Relaxed point defects in HfSc2HgS6 (C2/m)

Each is one defect in a periodic cell, named by the atoms that it adds and removes. Nearby atoms may have rearranged, and its site needn't be the most stable one. Unless it was free, the lattice is the bulk crystal's, which may come from another functional.

Sc in place of one S atom (Hf5Hg5S29Sc11, charge +2, atomic moments summing to 0.7 μB), relaxed in r2SCAN:
50
Lattice="5.2302 -1.8578 8.4124 2.5785 -7.4313 -8.8291 7.8087 9.2892 -0.4167" pbc="T T T"
Sc 7.455 -0.016 -7.558
S 10.06 0.01 -7.58
S 6.932 -1.884 -5.971
S 7.588 1.836 -5.943
Hg 8.981 -1.781 -4.819
Hg 10.038 1.833 -4.377
S 11.047 -1.747 -3.679
S 3.252 -3.834 -3.295
S 3.302 -0.025 -3.316
Sc 5.482 -7.345 -2.595
S 8.013 -3.703 -2.175
S 7.99 3.695 -2.166
S 7.971 -0.003 -2.149
Sc 10.588 -3.699 -2.003
Sc 10.503 3.808 -1.856
Sc 10.44 -0.12 -1.839
Sc 2.778 -1.876 -1.636
S 13.034 0.1 -1.318
S 5.225 -5.611 -0.818
S 5.209 -1.872 -0.723
S 5.22 1.862 -0.712
S 5.205 5.615 -0.676
Hf 7.683 5.56 -0.473
Hf 7.77 -5.544 -0.435
Hf 7.684 -1.87 -0.429
Hf 7.721 1.867 -0.406
Hf 7.822 9.227 -0.405
S 10.253 -5.583 -0.214
S 10.248 1.842 -0.186
S 10.225 -1.87 -0.092
S 10.218 5.614 -0.133
S 2.449 0.027 0.176
Sc 12.735 1.769 0.826
Sc 4.85 -3.705 1.113
Sc 4.893 -0.004 1.113
Sc 4.87 3.719 1.129
S 7.512 -7.426 1.219
S 7.44 -3.735 1.282
S 7.443 -0.006 1.302
S 7.445 3.731 1.293
S 12.201 3.706 2.351
S 4.392 -1.862 2.836
S 4.376 1.83 2.858
Hg 14.233 3.61 3.542
Hg 6.494 -1.889 3.922
Hg 6.49 1.895 3.917
S 8.525 1.918 5.097
S 13.238 5.575 6.222
S 5.388 0.014 6.552
Sc 8.096 0.032 6.748

Sc in place of one S atom (Hf5Hg5S29Sc11, charge +4, atomic moments summing to 0.7 μB), loosely relaxed in r2SCAN:
50
Lattice="5.2302 -1.8578 8.4124 2.5785 -7.4313 -8.8291 7.8087 9.2892 -0.4167" pbc="T T T"
Sc 7.492 0.016 -7.59
S 6.961 -1.826 -5.951
Hg 9.116 1.922 -4.873
Hg 9.01 -1.802 -4.81
S 11.222 -1.789 -3.919
S 11.204 1.879 -3.766
S 3.101 -3.79 -3.496
S 8.14 -3.676 -2.172
S 8.089 0.047 -2.186
S 8.059 3.734 -2.157
Sc 10.636 0.076 -2.09
Sc 10.689 3.67 -2.076
S 8.245 7.588 -2.051
Sc 10.736 -3.649 -2.01
Sc 2.979 -1.986 -1.857
S 13.101 0.006 -1.117
S 5.349 -5.554 -0.762
Hf 15.42 0.088 -0.791
S 5.269 -1.676 -0.681
S 5.31 1.836 -0.562
S 5.355 5.642 -0.634
Hf 7.854 -1.834 -0.464
Hf 7.867 1.88 -0.458
Hf 7.824 5.608 -0.484
Hf 7.859 -5.52 -0.405
S 10.366 -1.787 -0.263
S 10.4 -5.521 -0.227
S 10.348 1.872 -0.234
S 10.38 5.639 -0.243
Sc 12.726 1.924 0.713
Sc 5.033 -3.652 0.952
Sc 4.984 3.77 1.207
S 7.526 -7.374 1.336
S 7.544 -3.654 1.299
S 7.671 0.024 1.333
Sc 5.228 0.054 1.285
S 7.721 3.823 1.359
S 7.736 7.479 1.369
S 11.943 3.877 2.295
Sc 9.678 5.657 2.295
S 12.27 0.091 2.425
S 4.212 -1.88 2.748
S 4.53 1.872 2.895
Hg 13.942 3.819 3.611
Hg 6.621 1.906 3.972
Hg 6.178 -1.881 4.161
S 8.733 2.016 5.023
S 8.374 -1.793 5.132
Sc 8.275 0.255 6.652
S 5.718 -0.038 6.809

Sc in place of one Hg atom (Hf5Hg4S30Sc11, charge +1), relaxed in r2SCAN:
50
Lattice="5.2302 -1.8578 8.4124 2.5785 -7.4313 -8.8291 7.8087 9.2892 -0.4167" pbc="T T T"
Sc 7.545 0.001 -7.701
S 10.142 0.015 -7.541
S 7.093 -1.854 -5.999
Hg 9.172 -1.849 -4.882
Hg 1.368 -3.717 -4.467
Sc 8.296 1.85 -3.855
S 10.696 1.846 -3.761
S 11.202 -1.848 -3.693
S 3.397 -3.726 -3.278
S 3.345 -0.01 -3.29
S 8.1 -3.719 -2.185
S 8.059 0.029 -2.182
S 8.055 3.675 -2.19
S 8.094 7.434 -2.175
Sc 10.682 -3.707 -2.002
Sc 10.734 0.009 -1.992
Sc 10.729 3.696 -2.012
Sc 2.87 -1.867 -1.59
S 13.137 0.009 -1.117
S 5.326 -5.588 -0.733
S 5.322 -1.867 -0.727
S 5.344 1.857 -0.706
S 5.322 5.578 -0.716
Hf 7.834 -5.616 -0.468
Hf 7.806 -1.963 -0.406
Hf 7.799 5.681 -0.403
Hf 7.828 1.859 -0.262
S 10.337 -5.572 -0.173
S 10.31 -1.837 -0.185
S 10.338 1.86 -0.153
S 10.307 5.537 -0.198
S 2.532 -0.005 0.246
Sc 12.804 1.865 0.718
Sc 4.944 -3.724 1.1
Sc 4.954 -0.013 1.114
Sc 4.952 3.719 1.118
S 7.578 -7.42 1.276
S 7.545 -3.746 1.278
S 7.564 -0.045 1.291
S 7.564 3.757 1.292
S 12.422 -0.001 2.388
S 12.332 3.719 2.411
S 4.475 -1.87 2.802
S 4.511 1.851 2.814
Hg 6.513 -1.871 3.98
Hg 6.553 1.852 3.983
S 8.604 1.863 5.136
S 5.53 -0.011 6.635
Sc 8.12 -0.005 6.826
Hf 5.264 -1.824 8.395

Hf in place of one S atom (Hf6Hg5S29Sc10, charge +2), loosely relaxed in r2SCAN:
50
Lattice="5.2302 -1.8578 8.4124 2.5785 -7.4313 -8.8291 7.8087 9.2892 -0.4167" pbc="T T T"
Sc 7.554 -0.044 -7.623
S 7.107 -1.927 -5.95
S 7.423 1.884 -5.927
Hg 9.595 1.854 -5.017
Hg 9.166 -1.96 -4.791
Hg 1.353 -3.686 -4.453
S 11.636 1.827 -3.755
S 11.233 -1.825 -3.66
S 3.414 -3.74 -3.324
Hg 8.134 -6.147 -3.133
S 8.188 3.637 -2.188
S 8.105 -3.484 -2.054
S 8.215 0.044 -2.1
S 8.078 7.387 -2.137
Sc 10.695 -3.751 -2.04
Sc 10.768 3.771 -1.993
Sc 10.77 -0.072 -1.893
Sc 2.896 -1.777 -1.713
S 13.235 -0.037 -1.113
S 5.393 -5.499 -0.687
S 5.334 -1.817 -0.674
S 5.415 1.894 -0.67
S 5.334 5.541 -0.645
Hf 7.854 5.41 -0.488
S 10.337 -5.633 -0.259
Hf 7.859 -5.278 -0.273
Hf 7.858 -1.712 -0.295
Hf 7.955 1.835 -0.336
S 10.353 5.548 -0.267
Hf 7.856 9.001 -0.255
S 10.46 1.876 -0.177
S 10.396 -1.814 -0.068
S 2.458 0.188 -0.033
Sc 12.898 1.885 0.704
Sc 4.881 0.024 1.008
S 7.665 -7.413 1.079
Sc 4.906 -3.691 1.098
Sc 4.961 3.741 1.121
S 7.554 3.726 1.327
S 7.527 -3.589 1.433
S 7.454 0.083 1.393
S 7.661 7.3 1.378
S 12.344 3.749 2.389
S 3.742 -1.803 2.49
S 4.323 1.65 2.971
Hf 3.552 -0.222 4.211
Hg 5.99 -1.476 4.744
S 8.485 -1.885 4.993
S 8.125 1.945 5.051
Sc 8.445 0.064 6.567

Hf in place of one S atom (Hf6Hg5S29Sc10, charge +4), loosely relaxed in r2SCAN:
50
Lattice="5.2302 -1.8578 8.4124 2.5785 -7.4313 -8.8291 7.8087 9.2892 -0.4167" pbc="T T T"
Sc 7.516 -0.049 -7.597
S 7.035 -1.954 -5.973
S 7.306 1.853 -5.89
Hg 9.473 1.853 -4.995
Hg 9.081 -1.919 -4.794
Hg 1.341 -3.687 -4.411
S 11.541 1.826 -3.769
S 11.153 -1.851 -3.669
S 3.411 -3.728 -3.286
S 8.199 3.645 -2.161
S 8.194 0.007 -2.122
S 8.045 7.39 -2.104
S 8.075 -3.724 -2.04
Sc 10.661 -3.729 -2
Sc 10.778 3.785 -1.952
Sc 10.768 -0.098 -1.892
Sc 3.234 1.839 -1.77
Sc 2.843 -1.804 -1.679
S 13.222 -0.051 -1.067
S 5.44 -5.557 -0.662
S 5.304 -1.866 -0.66
S 5.424 1.852 -0.674
S 5.322 5.569 -0.689
Hf 7.847 5.418 -0.457
Hf 7.828 -1.751 -0.39
Hf 7.982 1.832 -0.364
S 10.323 -5.704 -0.317
S 10.458 1.855 -0.176
S 10.349 5.558 -0.197
Hf 7.834 8.984 -0.19
Hf 7.867 -5.273 -0.106
S 10.356 -1.867 -0.102
S 2.483 0.131 0.076
Sc 12.883 1.845 0.765
Sc 4.924 -0.025 0.988
Sc 4.942 3.8 1.031
Sc 4.903 -3.755 1.141
S 7.672 -7.454 1.168
S 7.507 3.686 1.331
S 7.469 0.02 1.365
S 7.626 7.269 1.426
S 7.526 -3.565 1.491
S 12.328 3.727 2.43
S 3.987 -1.786 2.771
S 4.281 1.765 2.977
Hg 6.473 1.709 4.055
Hf 3.39 -0.103 4.242
S 8.177 -1.845 5.012
S 8.592 1.934 5.014
Hg 5.759 -1.138 5.252

Hf in place of one S atom (Hf6Hg5S29Sc10, charge +6), relaxed in r2SCAN:
50
Lattice="5.2302 -1.8578 8.4124 2.5785 -7.4313 -8.8291 7.8087 9.2892 -0.4167" pbc="T T T"
S 5.208 -3.884 -8.501
Sc 7.494 -0.142 -7.605
S 2.661 -5.898 -6.937
Hf 4.473 -7.592 -6.109
S 7.543 -1.886 -5.782
Hg 9.296 -0.491 -4.897
Hg 1.535 -3.804 -4.474
S 11.13 1.066 -4.247
Hg 7.362 2.614 -4.059
S 3.585 -3.912 -3.32
S 8.103 7.256 -2.177
S 8.185 -0.075 -2.062
S 8.252 3.543 -2.073
S 8.16 -3.878 -2.04
Sc 10.883 3.686 -1.959
Sc 10.708 -4.025 -1.82
Sc 10.705 0.028 -1.827
Sc 2.947 -2.031 -1.708
S 13.159 -0.118 -1.009
S 5.354 -1.981 -0.68
S 5.439 -5.759 -0.57
S 5.378 1.792 -0.639
S 5.385 5.465 -0.578
Hf 7.843 -1.987 -0.384
Hf 7.899 5.482 -0.37
Hf 7.943 -5.628 -0.284
S 10.415 -1.961 -0.294
Hf 7.851 1.695 -0.2
S 10.436 1.821 -0.183
S 10.404 5.417 -0.245
S 2.556 -0.147 0.222
Sc 12.82 1.727 0.87
Sc 5.035 -0.115 1.044
Sc 5 -3.868 1.158
Sc 5.084 3.657 1.27
S 7.92 7.415 1.299
S 7.573 -3.795 1.399
S 7.544 -0.16 1.418
S 7.643 3.636 1.362
S 11.926 -0.129 2.321
S 12.429 3.626 2.527
S 4.017 -1.872 2.776
S 4.015 1.615 2.848
Hg 6.027 -1.858 4.137
Hg 6.052 1.672 4.183
S 8.233 -1.966 5.032
S 8.283 1.827 5.046
Sc 8.144 -0.087 6.735
S 5.524 -0.035 6.738
Hf 13.013 7.314 7.788

Hf in place of one S atom (Hf6Hg5S29Sc10, charge -2), relaxed in r2SCAN:
50
Lattice="5.2302 -1.8578 8.4124 2.5785 -7.4313 -8.8291 7.8087 9.2892 -0.4167" pbc="T T T"
Sc 7.647 -0.028 -7.691
S 10.194 0.01 -7.482
S 7.127 -1.868 -5.995
Hg 9.184 -1.913 -4.838
Hg 9.05 2.699 -4.667
S 11.626 1.577 -3.757
S 11.249 -1.91 -3.693
Hg 8.08 -5.964 -3.607
S 3.536 -3.67 -3.335
Hf 6.005 -7.506 -2.378
Sc 10.599 3.617 -2.33
S 8.173 -3.528 -2.144
S 8.214 0.039 -2.148
S 8.174 7.235 -2.078
Sc 10.763 -3.8 -2.042
Sc 10.769 -0.068 -1.974
S 8.015 3.718 -2.036
Sc 2.94 -1.842 -1.639
S 13.251 -0.019 -1.206
S 5.386 -5.651 -0.899
S 5.395 -1.805 -0.712
S 5.433 1.851 -0.714
S 5.397 5.545 -0.665
Hf 7.919 -5.538 -0.509
Hf 7.929 -1.791 -0.362
Hf 7.95 1.846 -0.363
S 10.362 -5.697 -0.292
S 10.461 1.903 -0.301
Hf 7.967 5.503 -0.282
S 10.464 5.451 -0.292
S 10.418 -1.898 -0.15
Hf 0.156 -0.052 0.012
S 2.577 0.091 0.118
Sc 12.868 1.838 0.748
Sc 5.026 -3.565 1.146
S 7.642 -7.4 1.24
S 7.576 -3.754 1.239
Sc 5.048 0.025 1.176
Sc 5.046 3.67 1.162
S 7.633 0.029 1.346
S 7.63 3.664 1.408
S 12.311 -0.01 2.208
S 12.429 3.771 2.327
S 4.567 -1.826 2.75
S 4.611 1.87 2.778
Hg 6.723 -5.454 3.871
S 8.226 -1.911 5.038
S 8.209 1.865 5.045
Hg 5.579 -1.49 5.238
Sc 8.384 -0.015 6.608

Hf in place of one S atom (Hf6Hg5S29Sc10, charge -4), loosely relaxed in r2SCAN:
50
Lattice="5.2302 -1.8578 8.4124 2.5785 -7.4313 -8.8291 7.8087 9.2892 -0.4167" pbc="T T T"
Sc 7.678 -0.003 -7.739
S 7.202 -1.862 -6.043
Hg 9.251 -1.893 -4.873
Hg 9.041 2.735 -4.718
S 11.52 1.543 -3.774
Hg 7.866 -5.903 -3.703
S 11.283 -1.931 -3.669
S 3.505 -3.672 -3.333
Hf 5.929 -7.515 -2.427
Sc 10.562 3.597 -2.334
S 8.192 -3.543 -2.178
S 8.199 0.01 -2.174
S 8.011 3.741 -2.063
S 8.175 7.237 -2.121
Sc 10.738 -3.818 -2.009
Sc 10.758 -0.081 -1.942
Sc 2.908 -1.839 -1.605
S 13.215 -0.028 -1.223
S 5.354 -5.661 -0.917
S 5.396 -1.837 -0.784
S 5.396 1.846 -0.809
Hf 7.938 -5.707 -0.665
S 5.405 5.568 -0.726
Hf 7.918 -1.838 -0.371
Hf 7.861 1.841 -0.427
S 10.411 1.897 -0.304
S 10.452 5.434 -0.291
Hf 7.948 5.562 -0.277
S 10.379 -5.609 -0.182
S 10.403 -1.916 -0.122
S 2.583 -0.02 0.217
Sc 12.844 1.844 0.677
Sc 5.05 -3.581 1.093
Sc 5.021 0.031 1.077
Sc 5.018 3.663 1.062
S 7.591 -7.405 1.222
S 7.569 -3.826 1.16
S 7.619 0.018 1.298
S 7.635 7.487 1.285
S 7.617 3.662 1.356
S 12.306 -0.004 2.18
S 12.412 3.774 2.292
S 4.682 -1.837 2.713
S 4.555 1.866 2.669
Hg 6.707 -5.427 3.843
S 8.179 -1.89 5.098
S 8.071 1.816 5.13
Hg 5.525 -1.485 5.205
Sc 8.161 -0.044 6.787
Hf 5.362 -1.708 8.227

Hf in place of one S atom (Hf6Hg5S29Sc10, charge +3, atomic moments summing to 0.7 μB), loosely relaxed in r2SCAN:
50
Lattice="5.2302 -1.8578 8.4124 2.5785 -7.4313 -8.8291 7.8087 9.2892 -0.4167" pbc="T T T"
Sc 7.54 -0.059 -7.626
S 7.073 -1.941 -5.972
S 7.36 1.867 -5.931
Hg 9.524 1.878 -5.02
Hg 9.132 -1.953 -4.816
Hg 1.365 -3.698 -4.43
S 11.578 1.851 -3.779
S 11.198 -1.846 -3.684
S 3.432 -3.741 -3.303
S 8.217 3.65 -2.177
Sc 10.692 -3.767 -2.056
S 8.214 0.018 -2.122
S 8.074 7.358 -2.13
S 8.077 -3.619 -2.037
Sc 10.794 3.787 -1.957
Sc 10.782 -0.094 -1.912
Sc 2.894 -1.81 -1.684
S 13.241 -0.045 -1.109
S 5.443 -5.516 -0.675
S 5.335 -1.834 -0.66
S 5.428 1.877 -0.712
S 5.336 5.542 -0.674
Hf 7.846 5.404 -0.459
Hf 7.974 1.847 -0.362
S 10.325 -5.681 -0.32
Hf 7.852 -1.692 -0.333
S 10.472 1.861 -0.195
S 10.365 5.565 -0.205
Hf 7.858 8.98 -0.24
Hf 7.878 -5.249 -0.146
S 10.386 -1.85 -0.113
S 2.48 0.136 0.001
Sc 12.902 1.865 0.72
Sc 4.924 0.031 1.004
S 7.68 -7.442 1.105
Sc 4.916 -3.701 1.139
Sc 4.946 3.742 1.082
S 7.537 3.691 1.324
S 7.484 0.066 1.374
S 7.648 7.282 1.396
S 7.553 -3.559 1.484
S 12.357 3.733 2.405
S 4.102 -1.758 2.752
S 4.13 1.767 2.799
Hf 3.467 0.003 4.238
S 8.325 -1.901 4.967
Hg 5.862 -1.432 5.015
S 8.204 1.924 5.002
Hg 5.708 1.452 5.26
Sc 8.452 0.022 6.566

Hf in place of one S atom (Hf6Hg5S29Sc10, charge +5, atomic moments summing to 0.6 μB), relaxed in r2SCAN:
50
Lattice="5.2302 -1.8578 8.4124 2.5785 -7.4313 -8.8291 7.8087 9.2892 -0.4167" pbc="T T T"
S 5.199 -3.886 -8.471
Sc 7.516 -0.145 -7.623
S 2.604 -5.848 -6.937
Hf 4.448 -7.579 -6.127
S 7.536 -1.882 -5.796
Hg 9.298 -0.502 -4.857
Hg 1.519 -3.798 -4.482
S 11.153 1.067 -4.231
Hg 7.382 2.618 -4.068
S 3.564 -3.906 -3.318
S 8.096 7.269 -2.169
S 8.184 -0.085 -2.057
S 8.246 3.549 -2.074
S 8.164 -3.883 -2.045
Sc 10.872 3.684 -1.956
Sc 10.702 -4.038 -1.8
Sc 10.722 0.033 -1.847
Sc 2.926 -2.019 -1.702
S 13.176 -0.126 -1.024
S 5.355 -1.983 -0.695
S 5.431 -5.741 -0.592
S 5.384 1.797 -0.645
S 5.38 5.446 -0.583
Hf 7.844 -2.003 -0.387
Hf 7.891 5.504 -0.367
Hf 7.937 -5.644 -0.282
S 10.423 -1.956 -0.298
Hf 7.852 1.694 -0.209
S 10.438 1.819 -0.194
S 10.398 5.417 -0.241
S 2.576 -0.137 0.201
Sc 12.848 1.721 0.831
Sc 5.027 -0.114 1.034
Sc 4.998 -3.851 1.158
Sc 5.085 3.641 1.288
S 7.901 7.379 1.33
S 7.562 -3.787 1.403
S 7.542 -0.16 1.412
S 7.642 3.627 1.359
S 11.955 -0.121 2.303
S 12.421 3.618 2.505
S 4.024 -1.875 2.758
S 4.017 1.601 2.832
Hg 6.036 -1.852 4.119
Hg 6.045 1.664 4.201
S 8.242 -1.961 5.039
S 8.296 1.826 5.077
S 5.521 -0.045 6.749
Sc 8.137 -0.088 6.75
Hf 13.059 7.311 7.869

Hf in place of one S atom (Hf6Hg5S29Sc10, charge -1, atomic moments summing to 0.6 μB), loosely relaxed in r2SCAN:
50
Lattice="5.2302 -1.8578 8.4124 2.5785 -7.4313 -8.8291 7.8087 9.2892 -0.4167" pbc="T T T"
Sc 7.608 -0.068 -7.662
S 7.103 -1.886 -5.972
Hg 9.175 -1.921 -4.844
Hg 9.055 2.677 -4.672
Hg 1.502 -3.622 -4.538
S 11.694 1.606 -3.794
S 11.252 -1.898 -3.727
Hg 8.07 -5.958 -3.571
S 3.552 -3.668 -3.349
Hf 5.994 -7.501 -2.324
Sc 10.607 3.637 -2.342
S 8.175 -3.488 -2.16
S 8.2 0.052 -2.165
Sc 10.788 -3.789 -2.066
S 8.013 3.71 -2.052
S 8.175 7.199 -2.095
Sc 10.742 -0.071 -2.018
Sc 2.957 -1.847 -1.647
S 13.245 -0.055 -1.215
S 5.394 -5.618 -0.885
S 5.393 -1.798 -0.692
S 5.42 1.844 -0.691
S 5.397 5.532 -0.65
Hf 7.938 -5.382 -0.483
Hf 7.907 -1.741 -0.369
Hf 7.933 1.851 -0.359
Hf 7.986 9.084 -0.394
S 10.358 -5.671 -0.289
S 10.456 1.899 -0.342
S 10.467 5.445 -0.295
Hf 7.959 5.454 -0.289
S 10.426 -1.867 -0.195
S 2.575 0.069 0.134
Sc 12.829 1.828 0.725
S 7.62 -7.411 1.051
Sc 5 -3.552 1.177
Sc 5.044 0.032 1.215
Sc 5.034 3.657 1.183
S 7.594 -3.691 1.264
S 7.645 0.04 1.354
S 7.634 3.653 1.415
S 7.62 7.399 1.362
S 12.323 -0.016 2.205
S 12.45 3.757 2.322
S 4.607 -1.824 2.804
S 4.614 1.868 2.813
S 8.221 -1.906 5.045
S 8.194 1.86 5.048
Hg 5.597 -1.473 5.288
Sc 8.377 -0.015 6.617

Hf in place of one S atom (Hf6Hg5S29Sc10, charge -3, atomic moments summing to 0.6 μB), relaxed in r2SCAN:
50
Lattice="5.2302 -1.8578 8.4124 2.5785 -7.4313 -8.8291 7.8087 9.2892 -0.4167" pbc="T T T"
Sc 7.657 -0.01 -7.739
S 7.158 -1.858 -6.038
Hg 9.208 -1.898 -4.872
Hg 9.019 2.711 -4.701
S 11.554 1.564 -3.777
Hg 7.971 -5.936 -3.669
S 11.255 -1.919 -3.697
S 3.506 -3.678 -3.347
Hf 5.953 -7.509 -2.427
Sc 10.56 3.603 -2.346
S 8.174 -3.539 -2.177
S 8.19 0.022 -2.167
S 7.998 3.732 -2.058
S 8.166 7.233 -2.118
Sc 10.742 -3.81 -2.042
Sc 10.748 -0.078 -1.972
Sc 2.914 -1.85 -1.631
S 13.217 -0.023 -1.237
S 5.356 -5.656 -0.932
S 5.386 -1.827 -0.755
S 5.399 1.847 -0.77
S 5.392 5.557 -0.712
Hf 7.918 -5.636 -0.609
Hf 7.913 -1.826 -0.379
Hf 7.888 1.846 -0.404
S 10.42 1.899 -0.319
S 10.449 5.44 -0.298
Hf 7.949 5.543 -0.29
S 10.366 -5.643 -0.238
S 10.4 -1.912 -0.151
S 2.578 0.017 0.17
Sc 12.843 1.843 0.69
Sc 5.03 -3.574 1.113
Sc 5.026 0.028 1.119
Sc 5.019 3.667 1.1
S 7.602 -7.404 1.219
S 7.561 -3.805 1.182
S 7.618 0.018 1.308
S 7.617 7.482 1.288
S 7.61 3.67 1.371
S 12.294 -0.002 2.169
S 12.408 3.767 2.294
S 4.622 -1.831 2.73
S 4.57 1.868 2.713
Hg 6.705 -5.449 3.838
S 8.198 -1.906 5.062
S 8.126 1.831 5.079
Hg 5.554 -1.492 5.215
Sc 8.234 -0.038 6.703
Hf 5.364 -1.792 8.293

Hf in place of one Hg atom (Hf6Hg4S30Sc10, charge +2), loosely relaxed in r2SCAN:
50
Lattice="5.2302 -1.8578 8.4124 2.5785 -7.4313 -8.8291 7.8087 9.2892 -0.4167" pbc="T T T"
Sc 7.53 -0.009 -7.69
S 10.131 0.031 -7.518
S 7.084 -1.856 -5.998
S 7.245 1.86 -5.924
Hg 9.166 -1.869 -4.887
Hg 1.366 -3.705 -4.479
Hf 8.336 1.846 -3.783
S 10.684 1.844 -3.84
S 11.198 -1.843 -3.698
S 3.396 -3.73 -3.291
S 3.346 -0.007 -3.302
S 8.098 -3.719 -2.182
S 8.033 0.029 -2.232
S 8.033 3.67 -2.243
S 8.089 7.44 -2.17
Sc 10.683 -3.716 -2.016
Sc 10.76 -0.02 -1.98
Sc 10.756 3.725 -2.008
Sc 2.872 -1.857 -1.609
S 13.129 0.009 -1.098
S 5.322 -5.597 -0.725
S 5.325 -1.87 -0.721
S 5.354 1.855 -0.705
S 5.323 5.593 -0.695
Hf 7.853 -5.625 -0.476
Hf 7.787 -2.015 -0.376
Hf 7.79 5.733 -0.374
S 10.341 -5.574 -0.18
S 10.303 -1.825 -0.2
Hf 7.816 1.854 -0.242
S 10.333 1.858 -0.187
S 10.299 5.526 -0.223
S 2.534 -0.005 0.237
Sc 12.797 1.882 0.716
Sc 4.926 -3.716 1.117
Sc 4.948 -0.012 1.125
Sc 4.946 3.707 1.129
S 7.565 -7.416 1.277
S 7.541 -3.761 1.294
S 7.575 -0.052 1.273
S 7.575 3.759 1.273
S 12.321 3.715 2.411
S 4.465 -1.867 2.809
S 4.515 1.849 2.823
Hg 6.509 -1.867 3.978
Hg 6.562 1.851 3.98
S 8.617 1.863 5.128
S 5.532 -0.012 6.632
Sc 8.135 -0.004 6.811
Hf 5.276 -1.811 8.388

Hf in place of one Sc atom (Hf11Hg10S60Sc19, charge +1), relaxed in r2SCAN:
100
Lattice="-5.2302 9.2892 -8.4124 -5.2302 -9.2892 -8.4124 -15.6174 0 0.8334" pbc="T T T"
Hf -10.469 0.001 -16.821
S -23.578 0.002 -15.7
Sc -21.124 0.001 -14.868
S -18.549 0 -14.675
S -13.796 0.001 -13.581
S -21.604 -1.86 -13.159
S -21.602 1.862 -13.16
Hg -11.758 -3.715 -12.403
Hg -11.757 0.001 -12.409
Hg -11.758 3.715 -12.403
Hg -19.562 -1.846 -11.997
Hg -19.559 1.848 -12
S -9.716 -3.715 -11.234
S -9.715 0 -11.239
S -9.716 3.716 -11.233
S -17.522 -5.561 -10.818
S -17.532 -1.814 -10.777
S -17.528 1.816 -10.781
S -17.523 5.559 -10.814
S -12.773 -5.57 -9.713
S -12.779 -1.859 -9.719
S -12.78 1.86 -9.718
S -12.773 5.572 -9.713
Sc -10.195 -5.574 -9.535
Sc -10.204 -1.859 -9.548
Sc -10.205 1.859 -9.547
Sc -10.196 5.575 -9.534
S -20.573 -7.432 -9.303
S -20.569 -3.71 -9.291
S -20.514 0 -9.301
S -20.569 3.712 -9.291
S -20.573 7.434 -9.303
Sc -17.994 -7.434 -9.114
Sc -18 -3.748 -9.091
Hf -17.997 0.004 -9.069
Sc -18 3.743 -9.09
Sc -17.994 7.437 -9.114
S -7.74 -5.569 -8.698
S -7.744 -1.852 -8.705
S -7.744 1.852 -8.705
S -7.741 5.569 -8.697
Hf -5.244 -5.59 -8.414
Hf -5.274 -1.883 -8.381
Hf -5.274 1.884 -8.382
Hf -5.244 5.59 -8.414
S -15.545 -7.427 -8.275
S -15.547 -3.712 -8.276
S -15.576 0 -8.294
S -15.547 3.712 -8.275
S -15.546 7.427 -8.274
Hf -13.038 -7.431 -7.989
Hf -13.04 -3.721 -7.991
Hf -13.014 0 -8.001
Hf -13.04 3.722 -7.99
Hf -13.038 7.431 -7.989
S -10.538 -7.428 -7.702
S -10.541 -3.707 -7.704
S -10.542 0.001 -7.703
S -10.541 3.708 -7.703
S -10.539 7.43 -7.701
S -18.351 -5.575 -7.276
S -18.347 -1.832 -7.283
S -18.347 1.835 -7.279
S -18.351 5.575 -7.279
Sc -8.087 -7.435 -6.87
Sc -8.097 -3.72 -6.861
Sc -8.086 0.001 -6.853
Sc -8.097 3.721 -6.861
Sc -8.087 7.436 -6.869
S -5.508 -7.431 -6.686
S -5.509 -3.72 -6.679
S -5.513 0 -6.683
S -5.509 3.719 -6.679
S -5.508 7.432 -6.686
Sc -15.891 -5.57 -6.449
Sc -15.881 -1.877 -6.425
Sc -15.882 1.878 -6.424
Sc -15.891 5.571 -6.448
S -13.318 -5.57 -6.261
S -13.321 -1.847 -6.271
S -13.322 1.847 -6.272
S -13.318 5.571 -6.26
S -8.564 -5.574 -5.17
S -8.567 -1.858 -5.168
S -8.568 1.859 -5.167
S -8.564 5.576 -5.169
S -16.366 0 -4.752
S -16.383 -3.719 -4.735
S -16.384 3.721 -4.735
Hg -6.53 -1.858 -3.986
Hg -6.531 1.859 -3.985
Hg -14.337 -3.718 -3.571
Hg -14.328 0 -3.574
Hg -14.337 3.719 -3.571
S -4.487 -1.859 -2.819
S -4.487 1.858 -2.818
S -12.286 0.001 -2.403
S -7.541 0 -1.298
Sc -4.963 0 -1.12
S -2.507 0 -0.29
